Relaxed structures from a DFT study of these cases:
- a 2-atom Cu cluster on Si(100)-(2×1), with one Cl on each dimer atom
- a single Cu adatom on Si(100)-(2×1), with one Cl on each dimer atom
- a 3-atom Cu cluster on Si(100)-(2×1), with one Cl on each dimer atom
- a 4-atom Cu cluster on Si(100)-(2×1), with one Cl on each dimer atom
- a 5-atom Cu cluster on Si(100)-(2×1), with one Cl on each dimer atom
- a 6-atom Cu cluster on Si(100)-(2×1), with one Cl on each dimer atom

They can include metastable forms and reference structures, such as a clean host or a free molecule. Learned potentials proposed many of the starting structures, and made any amorphous part.

A slab (Cl8Cu2H16Si56), relaxed in r2SCAN+rVV10 with the first 32 atoms held:
82
Lattice="10.8715 0 0 0 10.8715 0 0 0 29.4" pbc="T T F"
H 0.806 0.807 2.004
H 6.24 0.805 2
H 1.913 1.914 2.004
H 7.35 1.915 2
H 3.524 3.525 2.004
H 8.958 3.523 2
H 4.631 4.632 2.004
H 10.068 4.633 2
H 0.804 6.241 2
H 6.241 6.242 2.004
H 1.914 7.351 2
H 7.349 7.35 2.004
H 3.522 8.959 2
H 8.959 8.96 2.004
H 4.632 10.069 2
H 10.066 10.068 2.004
Si 0 0.001 2.927
Si 5.436 0.001 2.927
Si 2.718 2.719 2.927
Si 8.154 2.719 2.927
Si 0 5.437 2.927
Si 5.436 5.437 2.927
Si 2.718 8.155 2.927
Si 8.154 8.155 2.927
Si 4.077 1.36 4.286
Si 9.513 1.36 4.286
Si 1.359 4.078 4.286
Si 6.795 4.078 4.286
Si 4.077 6.796 4.286
Si 9.513 6.796 4.286
Si 1.359 9.514 4.286
Si 6.795 9.514 4.286
Si 8.133 0.023 5.642
Si 5.458 2.698 5.642
Si 10.85 2.74 5.642
Si 8.175 5.415 5.641
Si 2.696 5.458 5.642
Si 0.022 8.134 5.643
Si 5.415 8.177 5.642
Si 2.739 10.851 5.643
Si 1.359 1.361 6.924
Si 4.078 4.079 6.922
Si 6.794 6.795 6.921
Si 9.512 9.514 6.924
Si 6.795 1.36 7.074
Si 9.512 4.078 7.074
Si 1.36 6.797 7.075
Si 4.076 9.513 7.075
Si 0.002 0 8.243
Si 2.721 2.718 8.242
Si 5.434 5.438 8.241
Si 8.155 8.152 8.241
Si 5.434 0.003 8.469
Si 8.148 2.725 8.469
Si 10.87 5.439 8.468
Si 2.72 8.153 8.471
Si 9.574 1.298 9.716
Si 4.017 1.431 9.723
Si 1.43 4.019 9.714
Si 6.724 4.148 9.72
Si 4.144 6.729 9.724
Si 9.442 6.856 9.722
Si 6.854 9.443 9.714
Si 1.296 9.577 9.722
Si 2.221 0.502 10.93
Si 0.521 2.208 10.895
Si 4.934 3.224 10.937
Si 3.226 4.93 10.935
Si 7.649 5.939 10.936
Si 5.943 7.647 10.935
Si 10.371 8.651 10.929
Si 8.665 10.351 10.897
Cl 2.694 0.027 12.877
Cl 8.143 0.009 12.88
Cl 5.476 2.735 12.868
Cl 10.867 2.739 12.882
Cl 2.714 5.423 12.869
Cl 8.14 5.402 12.866
Cl 5.45 8.16 12.869
Cl 10.848 8.177 12.875
Cu 8.886 2.011 13.749
Cu 7.771 2.997 15.41

A slab (Cl8Cu2H16Si56), relaxed in r2SCAN+rVV10 with the first 32 atoms held:
82
Lattice="10.8715 0 0 0 10.8715 0 0 0 29.4" pbc="T T F"
H 0.806 0.807 2.004
H 6.24 0.805 2
H 1.913 1.914 2.004
H 7.35 1.915 2
H 3.524 3.525 2.004
H 8.958 3.523 2
H 4.631 4.632 2.004
H 10.068 4.633 2
H 0.804 6.241 2
H 6.241 6.242 2.004
H 1.914 7.351 2
H 7.349 7.35 2.004
H 3.522 8.959 2
H 8.959 8.96 2.004
H 4.632 10.069 2
H 10.066 10.068 2.004
Si 0 0.001 2.927
Si 5.436 0.001 2.927
Si 2.718 2.719 2.927
Si 8.154 2.719 2.927
Si 0 5.437 2.927
Si 5.436 5.437 2.927
Si 2.718 8.155 2.927
Si 8.154 8.155 2.927
Si 4.077 1.36 4.286
Si 9.513 1.36 4.286
Si 1.359 4.078 4.286
Si 6.795 4.078 4.286
Si 4.077 6.796 4.286
Si 9.513 6.796 4.286
Si 1.359 9.514 4.286
Si 6.795 9.514 4.286
Si 8.144 0.011 5.647
Si 5.46 2.695 5.639
Si 10.845 2.742 5.644
Si 8.177 5.417 5.641
Si 2.689 5.466 5.636
Si 0.023 8.132 5.646
Si 5.413 8.182 5.644
Si 2.738 10.85 5.641
Si 1.355 1.357 6.917
Si 4.07 4.085 6.898
Si 6.798 6.801 6.917
Si 9.524 9.502 6.947
Si 6.803 1.352 7.066
Si 9.512 4.084 7.082
Si 1.356 6.799 7.085
Si 4.071 9.514 7.082
Si 2.719 2.724 8.214
Si 5.431 5.437 8.214
Si 8.158 8.135 8.267
Si 0.02 10.868 8.267
Si 5.435 0.008 8.463
Si 8.147 2.72 8.463
Si 0.006 5.435 8.488
Si 2.72 8.149 8.488
Si 9.579 1.301 9.719
Si 4.064 1.505 9.686
Si 1.451 4.013 9.716
Si 6.651 4.091 9.686
Si 4.142 6.704 9.716
Si 6.854 9.447 9.719
Si 9.458 6.847 9.775
Si 1.308 9.569 9.775
Si 2.266 0.564 10.861
Si 0.511 2.226 10.921
Si 3.271 4.884 10.937
Si 7.591 5.889 10.861
Si 5.929 7.644 10.921
Si 8.635 10.391 10.932
Si 10.348 8.679 10.977
Si 4.973 3.182 11.104
Cl 8.069 0.086 12.834
Cl 2.678 5.477 12.834
Cl 3.001 0.305 12.872
Cl 0.038 2.695 12.875
Cl 7.85 5.155 12.872
Cl 5.46 8.116 12.875
Cl 10.813 8.214 12.933
Cu 4.646 1.869 13.014
Cu 6.286 3.509 13.013
Cl 5.865 2.29 14.854

A slab (Cl8Cu2H16Si56), relaxed in PBEsol with the first 32 atoms held:
82
Lattice="10.8715 0 0 0 10.8715 0 0 0 29.4" pbc="T T F"
H 0.806 0.807 2.004
H 6.24 0.805 2
H 1.913 1.914 2.004
H 7.35 1.915 2
H 3.524 3.525 2.004
H 8.958 3.523 2
H 4.631 4.632 2.004
H 10.068 4.633 2
H 0.804 6.241 2
H 6.241 6.242 2.004
H 1.914 7.351 2
H 7.349 7.35 2.004
H 3.522 8.959 2
H 8.959 8.96 2.004
H 4.632 10.069 2
H 10.066 10.068 2.004
Si 0 0.001 2.927
Si 5.436 0.001 2.927
Si 2.718 2.719 2.927
Si 8.154 2.719 2.927
Si 0 5.437 2.927
Si 5.436 5.437 2.927
Si 2.718 8.155 2.927
Si 8.154 8.155 2.927
Si 4.077 1.36 4.286
Si 9.513 1.36 4.286
Si 1.359 4.078 4.286
Si 6.795 4.078 4.286
Si 4.077 6.796 4.286
Si 9.513 6.796 4.286
Si 1.359 9.514 4.286
Si 6.795 9.514 4.286
Si 8.135 0.018 5.643
Si 5.446 2.705 5.648
Si 10.855 2.733 5.629
Si 8.169 5.421 5.634
Si 2.703 5.453 5.634
Si 0.017 8.141 5.629
Si 5.426 8.169 5.648
Si 2.737 10.856 5.643
Si 1.366 1.377 6.929
Si 4.053 4.071 6.945
Si 6.819 6.803 6.945
Si 9.506 9.497 6.929
Si 9.519 4.078 7.031
Si 1.353 6.796 7.031
Si 6.797 1.365 7.064
Si 4.075 9.509 7.064
Si 0 0.001 8.221
Si 5.436 5.437 8.237
Si 2.658 2.757 8.306
Si 8.214 8.117 8.306
Si 5.436 0.001 8.445
Si 8.162 2.74 8.44
Si 0 5.437 8.401
Si 2.711 8.134 8.44
Si 9.561 1.292 9.685
Si 4.02 1.43 9.692
Si 6.727 4.135 9.706
Si 4.144 6.739 9.706
Si 6.851 9.444 9.692
Si 1.311 9.582 9.685
Si 1.366 4.123 9.815
Si 9.506 6.75 9.815
Si 2.264 0.469 10.907
Si 0.52 2.111 10.89
Si 4.949 3.206 10.913
Si 3.282 4.934 10.93
Si 7.59 5.939 10.93
Si 5.923 7.668 10.913
Si 10.352 8.763 10.89
Si 8.608 10.405 10.907
Cu 0.261 4.323 11.842
Cu 10.611 6.552 11.841
Cl 8.112 0.013 12.853
Cl 5.438 2.684 12.851
Cl 2.923 5.392 12.929
Cl 7.949 5.481 12.929
Cl 5.434 8.189 12.851
Cl 2.76 10.862 12.853
Cl 10.857 2.373 12.979
Cl 0.015 8.502 12.98

A slab (Cl8Cu2H16Si56), relaxed in rev-vdW-DF2 with the first 32 atoms held:
82
Lattice="10.8715 0 0 0 10.8715 0 0 0 29.4" pbc="T T F"
H 0.806 0.807 2.004
H 6.24 0.805 2
H 1.913 1.914 2.004
H 7.35 1.915 2
H 3.524 3.525 2.004
H 8.958 3.523 2
H 4.631 4.632 2.004
H 10.068 4.633 2
H 0.804 6.241 2
H 6.241 6.242 2.004
H 1.914 7.351 2
H 7.349 7.35 2.004
H 3.522 8.959 2
H 8.959 8.96 2.004
H 4.632 10.069 2
H 10.066 10.068 2.004
Si 0 0.001 2.927
Si 5.436 0.001 2.927
Si 2.718 2.719 2.927
Si 8.154 2.719 2.927
Si 0 5.437 2.927
Si 5.436 5.437 2.927
Si 2.718 8.155 2.927
Si 8.154 8.155 2.927
Si 4.077 1.36 4.286
Si 9.513 1.36 4.286
Si 1.359 4.078 4.286
Si 6.795 4.078 4.286
Si 4.077 6.796 4.286
Si 9.513 6.796 4.286
Si 1.359 9.514 4.286
Si 6.795 9.514 4.286
Si 10.855 2.735 5.644
Si 8.171 5.421 5.649
Si 2.701 5.453 5.649
Si 0.017 8.139 5.644
Si 8.137 0.017 5.657
Si 5.446 2.706 5.66
Si 5.426 8.168 5.66
Si 2.735 10.857 5.657
Si 1.365 1.379 6.955
Si 4.054 4.073 6.968
Si 6.818 6.801 6.968
Si 9.507 9.495 6.955
Si 6.801 1.368 7.085
Si 9.525 4.085 7.062
Si 1.347 6.789 7.062
Si 4.071 9.506 7.085
Si 0 0.001 8.257
Si 2.659 2.759 8.339
Si 5.436 5.437 8.272
Si 8.213 8.115 8.339
Si 5.436 0.001 8.47
Si 8.166 2.744 8.476
Si 0 5.437 8.464
Si 2.706 8.129 8.476
Si 9.563 1.297 9.734
Si 4.026 1.429 9.731
Si 6.846 9.445 9.731
Si 1.309 9.577 9.734
Si 6.735 4.14 9.754
Si 4.137 6.734 9.754
Si 1.368 4.11 9.886
Si 9.504 6.763 9.886
Si 2.284 0.453 10.964
Si 0.527 2.091 10.963
Si 4.965 3.192 10.97
Si 3.292 4.926 11.002
Si 7.58 5.948 11.002
Si 5.907 7.681 10.97
Si 10.345 8.783 10.963
Si 8.588 10.421 10.964
Cu 0.229 4.311 11.932
Cu 10.643 6.564 11.931
Cl 8.055 0.037 12.909
Cl 5.466 2.637 12.905
Cl 5.406 8.237 12.905
Cl 2.817 10.837 12.909
Cl 2.978 5.409 13.015
Cl 7.894 5.465 13.015
Cl 10.859 2.307 13.072
Cl 0.013 8.567 13.073

A slab (Cl8Cu2H16Si56), relaxed in PBEsol with the first 32 atoms held:
82
Lattice="10.8715 0 0 0 10.8715 0 0 0 29.4" pbc="T T F"
H 0.806 0.807 2.004
H 6.24 0.805 2
H 1.913 1.914 2.004
H 7.35 1.915 2
H 3.524 3.525 2.004
H 8.958 3.523 2
H 4.631 4.632 2.004
H 10.068 4.633 2
H 0.804 6.241 2
H 6.241 6.242 2.004
H 1.914 7.351 2
H 7.349 7.35 2.004
H 3.522 8.959 2
H 8.959 8.96 2.004
H 4.632 10.069 2
H 10.066 10.068 2.004
Si 0 0.001 2.927
Si 5.436 0.001 2.927
Si 2.718 2.719 2.927
Si 8.154 2.719 2.927
Si 0 5.437 2.927
Si 5.436 5.437 2.927
Si 2.718 8.155 2.927
Si 8.154 8.155 2.927
Si 4.077 1.36 4.286
Si 9.513 1.36 4.286
Si 1.359 4.078 4.286
Si 6.795 4.078 4.286
Si 4.077 6.796 4.286
Si 9.513 6.796 4.286
Si 1.359 9.514 4.286
Si 6.795 9.514 4.286
Si 8.14 0.009 5.631
Si 5.444 2.705 5.631
Si 10.864 2.733 5.631
Si 8.168 5.429 5.631
Si 2.699 5.456 5.645
Si 0.019 8.136 5.646
Si 5.417 8.174 5.645
Si 2.737 10.854 5.646
Si 1.353 1.355 6.938
Si 4.083 4.083 6.938
Si 6.789 6.79 6.938
Si 9.518 9.52 6.938
Si 6.788 1.354 7.017
Si 9.519 4.085 7.017
Si 1.356 6.793 7.071
Si 4.08 9.517 7.071
Si 10.848 0.026 8.286
Si 2.718 2.72 8.253
Si 5.46 5.412 8.285
Si 8.154 8.155 8.252
Si 8.151 2.722 8.352
Si 5.45 0.015 8.45
Si 10.858 5.423 8.451
Si 2.719 8.154 8.454
Si 4.021 1.418 9.718
Si 9.498 1.372 9.728
Si 1.414 4.019 9.72
Si 6.806 4.068 9.734
Si 4.137 6.735 9.711
Si 9.455 6.853 9.718
Si 6.853 9.458 9.719
Si 1.3 9.573 9.71
Si 2.234 0.487 10.92
Si 0.54 2.188 10.904
Si 4.894 3.247 10.903
Si 3.202 4.95 10.92
Si 7.626 5.979 10.902
Si 5.922 7.67 10.92
Si 10.386 8.64 10.919
Si 8.684 10.332 10.902
Cu 9.015 1.882 11.896
Cu 7.331 3.527 11.893
Cl 2.713 5.451 12.865
Cl 0.014 8.148 12.864
Cl 5.424 8.16 12.865
Cl 2.726 10.856 12.864
Cl 0.189 2.617 12.968
Cl 5.258 2.814 12.961
Cl 8.055 5.609 12.958
Cl 8.26 10.696 12.963

A slab (Cl8Cu2H16Si56), relaxed in rev-vdW-DF2 with the first 32 atoms held:
82
Lattice="10.8715 0 0 0 10.8715 0 0 0 29.4" pbc="T T F"
H 0.806 0.807 2.004
H 6.24 0.805 2
H 1.913 1.914 2.004
H 7.35 1.915 2
H 3.524 3.525 2.004
H 8.958 3.523 2
H 4.631 4.632 2.004
H 10.068 4.633 2
H 0.804 6.241 2
H 6.241 6.242 2.004
H 1.914 7.351 2
H 7.349 7.35 2.004
H 3.522 8.959 2
H 8.959 8.96 2.004
H 4.632 10.069 2
H 10.066 10.068 2.004
Si 0 0.001 2.927
Si 5.436 0.001 2.927
Si 2.718 2.719 2.927
Si 8.154 2.719 2.927
Si 0 5.437 2.927
Si 5.436 5.437 2.927
Si 2.718 8.155 2.927
Si 8.154 8.155 2.927
Si 4.077 1.36 4.286
Si 9.513 1.36 4.286
Si 1.359 4.078 4.286
Si 6.795 4.078 4.286
Si 4.077 6.796 4.286
Si 9.513 6.796 4.286
Si 1.359 9.514 4.286
Si 6.795 9.514 4.286
Si 8.133 0.023 5.652
Si 5.457 2.699 5.652
Si 10.85 2.74 5.652
Si 8.174 5.416 5.652
Si 2.698 5.457 5.652
Si 0.021 8.135 5.653
Si 5.416 8.175 5.652
Si 2.738 10.852 5.653
Si 1.359 1.362 6.945
Si 4.079 4.079 6.945
Si 6.794 6.794 6.945
Si 9.511 9.514 6.945
Si 6.796 1.361 7.092
Si 9.512 4.077 7.091
Si 1.36 6.796 7.091
Si 4.077 9.513 7.091
Si 0.002 0 8.275
Si 2.72 2.718 8.274
Si 5.436 5.437 8.276
Si 8.154 8.153 8.273
Si 5.434 0.004 8.493
Si 8.148 2.725 8.498
Si 10.869 5.438 8.493
Si 2.721 8.152 8.494
Si 9.572 1.3 9.756
Si 4.02 1.429 9.76
Si 1.425 4.022 9.754
Si 6.727 4.145 9.764
Si 4.141 6.732 9.763
Si 9.444 6.853 9.76
Si 6.852 9.448 9.754
Si 1.3 9.573 9.758
Si 0.519 2.207 10.944
Si 8.665 10.353 10.946
Si 2.226 0.496 10.975
Si 4.935 3.22 10.987
Si 3.222 4.934 10.982
Si 7.653 5.938 10.985
Si 5.939 7.652 10.982
Si 10.377 8.647 10.975
Cl 2.711 0.009 12.932
Cl 8.144 0.005 12.943
Cl 0.003 2.736 12.946
Cl 5.465 2.715 12.929
Cl 2.701 5.436 12.927
Cl 8.16 5.413 12.928
Cl 5.437 8.172 12.927
Cl 10.866 8.161 12.931
Cu 8.897 2.004 13.925
Cu 7.833 2.939 15.677

A slab (Cl8Cu3H16Si56, net moment 1 μB), relaxed in r2SCAN+rVV10 with the first 32 atoms held:
83
Lattice="10.8715 0 0 0 10.8715 0 0 0 29.4" pbc="T T F"
H 0.806 0.807 2.004
H 6.24 0.805 2
H 1.913 1.914 2.004
H 7.35 1.915 2
H 3.524 3.525 2.004
H 8.958 3.523 2
H 4.631 4.632 2.004
H 10.068 4.633 2
H 0.804 6.241 2
H 6.241 6.242 2.004
H 1.914 7.351 2
H 7.349 7.35 2.004
H 3.522 8.959 2
H 8.959 8.96 2.004
H 4.632 10.069 2
H 10.066 10.068 2.004
Si 0 0.001 2.927
Si 5.436 0.001 2.927
Si 2.718 2.719 2.927
Si 8.154 2.719 2.927
Si 0 5.437 2.927
Si 5.436 5.437 2.927
Si 2.718 8.155 2.927
Si 8.154 8.155 2.927
Si 4.077 1.36 4.286
Si 9.513 1.36 4.286
Si 1.359 4.078 4.286
Si 6.795 4.078 4.286
Si 4.077 6.796 4.286
Si 9.513 6.796 4.286
Si 1.359 9.514 4.286
Si 6.795 9.514 4.286
Si 10.854 2.743 5.648
Si 2.702 5.445 5.628
Si 8.178 5.419 5.647
Si 0.009 8.139 5.629
Si 5.427 8.168 5.641
Si 2.731 10.864 5.642
Si 8.136 0.02 5.652
Si 5.455 2.7 5.652
Si 1.358 1.365 6.943
Si 4.078 4.084 6.942
Si 6.8 6.794 6.941
Si 9.519 9.515 6.942
Si 1.358 6.795 7.012
Si 4.084 9.521 7.046
Si 6.803 1.368 7.081
Si 9.551 4.116 7.078
Si 0.005 0 8.281
Si 2.714 2.731 8.279
Si 5.437 5.441 8.28
Si 8.165 8.15 8.278
Si 2.703 8.139 8.4
Si 8.181 2.746 8.451
Si 0.061 5.498 8.516
Si 5.428 10.865 8.463
Si 9.583 1.333 9.72
Si 4.039 1.426 9.728
Si 6.768 4.147 9.72
Si 6.862 9.476 9.728
Si 1.449 4.068 9.779
Si 4.126 6.771 9.76
Si 9.502 6.886 9.776
Si 1.335 9.554 9.76
Cu 1.712 7.112 10.409
Si 2.199 0.565 10.912
Si 5.015 3.179 10.946
Si 6.006 7.636 10.914
Si 8.614 10.452 10.947
Si 0.493 2.264 10.953
Si 3.297 4.877 10.991
Si 7.701 5.927 10.953
Si 10.306 8.732 10.989
Cu 3.472 7.215 12.022
Cu 1.764 8.887 12.013
Cl 2.635 0.049 12.945
Cl 8.041 0.112 12.857
Cl 5.548 2.604 12.856
Cl 10.851 2.723 12.9
Cl 8.162 5.411 12.898
Cl 5.496 8.076 12.949
Cl 2.977 5.068 13.1
Cl 10.5 8.408 13.099

A slab (Cl8Cu3H16Si56), relaxed in r2SCAN+rVV10 with the first 32 atoms held:
83
Lattice="10.8715 0 0 0 10.8715 0 0 0 29.4" pbc="T T F"
H 0.806 0.807 2.004
H 6.24 0.805 2
H 1.913 1.914 2.004
H 7.35 1.915 2
H 3.524 3.525 2.004
H 8.958 3.523 2
H 4.631 4.632 2.004
H 10.068 4.633 2
H 0.804 6.241 2
H 6.241 6.242 2.004
H 1.914 7.351 2
H 7.349 7.35 2.004
H 3.522 8.959 2
H 8.959 8.96 2.004
H 4.632 10.069 2
H 10.066 10.068 2.004
Si 0 0.001 2.927
Si 5.436 0.001 2.927
Si 2.718 2.719 2.927
Si 8.154 2.719 2.927
Si 0 5.437 2.927
Si 5.436 5.437 2.927
Si 2.718 8.155 2.927
Si 8.154 8.155 2.927
Si 4.077 1.36 4.286
Si 9.513 1.36 4.286
Si 1.359 4.078 4.286
Si 6.795 4.078 4.286
Si 4.077 6.796 4.286
Si 9.513 6.796 4.286
Si 1.359 9.514 4.286
Si 6.795 9.514 4.286
Si 8.15 0.011 5.633
Si 5.446 2.715 5.633
Si 10.851 2.738 5.644
Si 8.173 5.417 5.644
Si 2.698 5.459 5.647
Si 0.022 8.135 5.647
Si 5.42 8.164 5.63
Si 2.727 10.857 5.63
Si 1.357 1.357 6.934
Si 4.07 4.078 6.944
Si 6.792 6.794 6.934
Si 9.513 9.507 6.944
Si 6.821 1.386 7.021
Si 4.074 9.511 7.029
Si 9.52 4.085 7.073
Si 1.372 6.808 7.088
Si 2.712 2.712 8.259
Si 5.431 5.438 8.257
Si 8.146 8.149 8.259
Si 0.001 10.868 8.257
Si 5.443 0.009 8.356
Si 8.151 2.716 8.444
Si 0.009 5.446 8.456
Si 2.756 8.192 8.5
Si 9.567 1.31 9.708
Si 4.029 1.402 9.737
Si 1.417 4.024 9.714
Si 6.745 4.132 9.708
Si 9.458 6.854 9.714
Si 6.836 9.466 9.737
Si 4.151 6.737 9.758
Si 1.301 9.588 9.759
Cu 4.474 9.911 10.331
Si 0.44 2.272 10.925
Si 4.917 3.264 10.872
Si 3.202 4.939 10.925
Si 7.706 5.877 10.925
Si 10.374 8.639 10.925
Si 8.699 10.354 10.872
Si 2.127 0.556 10.968
Si 5.99 7.564 10.968
Cu 4.416 0.686 12.024
Cu 6.12 9.854 12.023
Cl 10.757 2.803 12.84
Cl 8.238 5.322 12.84
Cl 5.363 2.713 12.897
Cl 2.702 5.414 12.874
Cl 10.849 8.139 12.874
Cl 8.148 10.8 12.897
Cl 2.312 0.228 13.084
Cl 5.663 7.75 13.084

A slab (Cl8Cu3H16Si56), relaxed in r2SCAN+rVV10 with the first 32 atoms held:
83
Lattice="10.8715 0 0 0 10.8715 0 0 0 29.4" pbc="T T F"
H 0.806 0.807 2.004
H 6.24 0.805 2
H 1.913 1.914 2.004
H 7.35 1.915 2
H 3.524 3.525 2.004
H 8.958 3.523 2
H 4.631 4.632 2.004
H 10.068 4.633 2
H 0.804 6.241 2
H 6.241 6.242 2.004
H 1.914 7.351 2
H 7.349 7.35 2.004
H 3.522 8.959 2
H 8.959 8.96 2.004
H 4.632 10.069 2
H 10.066 10.068 2.004
Si 0 0.001 2.927
Si 5.436 0.001 2.927
Si 2.718 2.719 2.927
Si 8.154 2.719 2.927
Si 0 5.437 2.927
Si 5.436 5.437 2.927
Si 2.718 8.155 2.927
Si 8.154 8.155 2.927
Si 4.077 1.36 4.286
Si 9.513 1.36 4.286
Si 1.359 4.078 4.286
Si 6.795 4.078 4.286
Si 4.077 6.796 4.286
Si 9.513 6.796 4.286
Si 1.359 9.514 4.286
Si 6.795 9.514 4.286
Si 8.136 0.021 5.649
Si 5.463 2.698 5.645
Si 10.854 2.73 5.633
Si 2.711 5.447 5.629
Si 8.163 5.421 5.633
Si 0.01 8.151 5.637
Si 5.414 8.176 5.641
Si 2.737 10.852 5.643
Si 1.354 1.357 6.933
Si 4.077 4.071 6.931
Si 6.789 6.796 6.93
Si 9.514 4.079 7.038
Si 1.375 6.807 7.021
Si 9.505 9.514 6.953
Si 6.811 1.372 7.088
Si 4.084 9.521 7.072
Si 2.728 2.703 8.247
Si 5.424 5.437 8.244
Si 10.863 0.011 8.264
Si 8.146 8.138 8.262
Si 0.01 5.433 8.387
Si 2.707 8.149 8.431
Si 5.452 0.006 8.454
Si 8.194 2.765 8.51
Si 4.029 1.409 9.709
Si 1.43 4.016 9.713
Si 6.714 4.152 9.741
Si 4.127 6.753 9.7
Si 9.462 6.8 9.722
Si 6.857 9.46 9.716
Si 1.298 9.554 9.701
Si 9.589 1.309 9.783
Cu 9.925 4.057 10.311
Si 2.282 0.414 10.915
Si 4.933 3.198 10.924
Si 3.27 4.923 10.865
Si 7.521 5.992 10.946
Si 5.865 7.72 10.922
Si 10.348 8.66 10.861
Si 8.647 10.358 10.934
Si 0.578 2.11 10.992
Cu 9.77 5.888 11.89
Cu 0.731 4.37 11.993
Cl 10.777 8.009 12.844
Cl 5.322 8.227 12.847
Cl 2.828 10.715 12.821
Cl 5.413 2.692 12.87
Cl 2.698 5.379 12.885
Cl 8.161 10.82 12.889
Cl 0.316 2.278 13.123
Cl 7.722 5.617 13.059

A slab (Cl8Cu3H16Si56, net moment 1 μB), relaxed in r2SCAN+rVV10 with the first 32 atoms held:
83
Lattice="10.8715 0 0 0 10.8715 0 0 0 29.4" pbc="T T F"
H 0.806 0.807 2.004
H 6.24 0.805 2
H 1.913 1.914 2.004
H 7.35 1.915 2
H 3.524 3.525 2.004
H 8.958 3.523 2
H 4.631 4.632 2.004
H 10.068 4.633 2
H 0.804 6.241 2
H 6.241 6.242 2.004
H 1.914 7.351 2
H 7.349 7.35 2.004
H 3.522 8.959 2
H 8.959 8.96 2.004
H 4.632 10.069 2
H 10.066 10.068 2.004
Si 0 0.001 2.927
Si 5.436 0.001 2.927
Si 2.718 2.719 2.927
Si 8.154 2.719 2.927
Si 0 5.437 2.927
Si 5.436 5.437 2.927
Si 2.718 8.155 2.927
Si 8.154 8.155 2.927
Si 4.077 1.36 4.286
Si 9.513 1.36 4.286
Si 1.359 4.078 4.286
Si 6.795 4.078 4.286
Si 4.077 6.796 4.286
Si 9.513 6.796 4.286
Si 1.359 9.514 4.286
Si 6.795 9.514 4.286
Si 8.141 0.018 5.641
Si 5.455 2.703 5.646
Si 10.856 2.735 5.632
Si 2.701 5.45 5.64
Si 8.169 5.422 5.63
Si 0.017 8.136 5.646
Si 5.411 8.18 5.646
Si 2.737 10.854 5.651
Si 1.355 1.365 6.937
Si 4.073 4.075 6.938
Si 6.794 6.797 6.926
Si 9.516 9.518 6.938
Si 9.511 4.08 7.023
Si 6.796 1.351 7.063
Si 1.369 6.795 7.063
Si 4.077 9.514 7.086
Si 0.002 0.007 8.268
Si 2.713 2.718 8.268
Si 5.422 5.457 8.252
Si 8.134 8.169 8.252
Si 8.168 2.727 8.421
Si 10.864 5.423 8.421
Si 5.453 0.009 8.469
Si 2.711 8.138 8.469
Si 4.032 1.419 9.723
Si 4.125 6.735 9.749
Si 6.856 9.466 9.749
Si 1.301 9.559 9.723
Si 9.626 1.288 9.826
Si 1.432 3.965 9.826
Si 6.675 4.177 9.774
Si 9.414 6.916 9.774
Cu 8.603 3.269 10.655
Cu 10.323 4.99 10.655
Si 2.318 0.401 10.954
Si 4.906 3.213 10.974
Si 3.227 4.932 10.979
Si 7.587 6.004 11.012
Si 5.887 7.704 10.969
Si 10.378 8.686 10.974
Si 8.659 10.365 10.979
Si 0.623 2.097 11.065
Cu 10.035 3.559 12.43
Cl 2.955 10.636 12.806
Cl 8.155 0 12.916
Cl 5.431 2.702 12.902
Cl 2.721 5.435 12.917
Cl 0.017 8.161 12.902
Cl 5.365 8.226 12.889
Cl 7.862 5.728 13.063
Cl 0.575 2.141 13.318

A slab (Cl8Cu3H16Si56, net moment 1 μB), relaxed in r2SCAN+rVV10 with the first 32 atoms held:
83
Lattice="10.8715 0 0 0 10.8715 0 0 0 29.4" pbc="T T F"
H 0.806 0.807 2.004
H 6.24 0.805 2
H 1.913 1.914 2.004
H 7.35 1.915 2
H 3.524 3.525 2.004
H 8.958 3.523 2
H 4.631 4.632 2.004
H 10.068 4.633 2
H 0.804 6.241 2
H 6.241 6.242 2.004
H 1.914 7.351 2
H 7.349 7.35 2.004
H 3.522 8.959 2
H 8.959 8.96 2.004
H 4.632 10.069 2
H 10.066 10.068 2.004
Si 0 0.001 2.927
Si 5.436 0.001 2.927
Si 2.718 2.719 2.927
Si 8.154 2.719 2.927
Si 0 5.437 2.927
Si 5.436 5.437 2.927
Si 2.718 8.155 2.927
Si 8.154 8.155 2.927
Si 4.077 1.36 4.286
Si 9.513 1.36 4.286
Si 1.359 4.078 4.286
Si 6.795 4.078 4.286
Si 4.077 6.796 4.286
Si 9.513 6.796 4.286
Si 1.359 9.514 4.286
Si 6.795 9.514 4.286
Si 8.146 0.014 5.634
Si 5.458 2.7 5.64
Si 10.843 2.741 5.639
Si 8.168 5.416 5.637
Si 2.697 5.459 5.648
Si 0.022 8.134 5.647
Si 5.416 8.178 5.638
Si 2.733 10.861 5.634
Si 1.339 1.352 6.918
Si 4.07 4.066 6.931
Si 6.781 6.784 6.92
Si 9.506 9.503 6.937
Si 6.803 1.353 7.054
Si 9.499 4.078 7.072
Si 1.361 6.8 7.087
Si 4.078 9.529 7.054
Si 2.68 2.72 8.242
Si 8.145 8.123 8.247
Si 5.416 5.439 8.251
Si 10.869 10.867 8.257
Si 5.447 0.002 8.459
Si 8.143 2.698 8.498
Si 10.854 5.435 8.466
Si 2.732 8.185 8.462
Si 9.578 1.281 9.749
Si 1.392 4.019 9.722
Si 4.144 6.768 9.714
Si 9.451 6.853 9.735
Si 1.307 9.586 9.726
Si 3.955 1.486 9.785
Si 6.704 4.184 9.761
Si 6.899 9.433 9.771
Cu 6.372 1.835 10.047
Si 3.132 5.043 10.935
Si 5.955 7.625 10.949
Si 10.423 8.623 10.948
Cu 5.236 10.705 10.898
Si 2.163 0.518 10.967
Si 0.474 2.236 10.963
Si 4.82 3.356 11.032
Si 7.675 5.935 10.982
Si 8.722 10.335 10.973
Cu 7.002 0.848 12.084
Cl 2.587 5.58 12.847
Cl 2.709 0.005 12.902
Cl 10.824 2.791 12.884
Cl 8.179 5.42 12.913
Cl 0.093 8.061 12.857
Cl 5.447 8.149 12.896
Cl 5.198 3.029 13.059
Cl 8.643 10.659 13.161
